Relaxed crystal structures

CaMoFe (Cmcm), relaxed in r2SCAN:
{"group": "Cmcm", "cell": {"a": 4.392, "b": 87.462, "c": 4.391}, "sites": [["Mo", "4c", 0, 0.0091, 0.25], ["Mo", "4c", 0, 0.4908, 0.25], ["Mo", "4c", 0, 0.9727, 0.25], ["Mo", "4c", 0, 0.5273, 0.25], ["Mo", "4c", 0, 0.0451, 0.25], ["Mo", "4c", 0, 0.4549, 0.25], ["Fe", "4c", 0, 0.9382, 0.25], ["Fe", "4c", 0, 0.5618, 0.25], ["Fe", "4c", 0, 0.0777, 0.25], ["Fe", "4c", 0, 0.4223, 0.25], ["Fe", "4c", 0, 0.9095, 0.25], ["Fe", "4c", 0, 0.5905, 0.25], ["Ca", "4c", 0, 0.1144, 0.25], ["Ca", "4c", 0, 0.3635, 0.25], ["Ca", "4c", 0, 0.1618, 0.25], ["Ca", "4c", 0, 0.3127, 0.25], ["Ca", "4c", 0, 0.2124, 0.25], ["Ca", "4c", 0, 0.2626, 0.25]]}

CaMoFe (Pmmn), relaxed in r2SCAN:
{"group": "Pmmn", "origin": 2, "cell": {"a": 4.347, "b": 4.373, "c": 44.541}, "sites": [["Ca", "2a", 0.25, 0.25, 0.0257], ["Ca", "2a", 0.25, 0.25, 0.1282], ["Ca", "2a", 0.25, 0.25, 0.2322], ["Ca", "2a", 0.25, 0.25, 0.7152], ["Ca", "2a", 0.25, 0.25, 0.8207], ["Ca", "2a", 0.25, 0.25, 0.923], ["Mo", "2a", 0.25, 0.25, 0.4283], ["Mo", "2a", 0.25, 0.25, 0.4998], ["Mo", "2a", 0.25, 0.25, 0.5712], ["Mo", "2b", 0.25, 0.75, 0.3947], ["Mo", "2b", 0.25, 0.75, 0.4648], ["Mo", "2b", 0.25, 0.75, 0.5364], ["Fe", "2a", 0.25, 0.25, 0.3056], ["Fe", "2a", 0.25, 0.25, 0.3614], ["Fe", "2a", 0.25, 0.25, 0.6384], ["Fe", "2b", 0.25, 0.75, 0.3322], ["Fe", "2b", 0.25, 0.75, 0.6068], ["Fe", "2b", 0.25, 0.75, 0.6671]]}
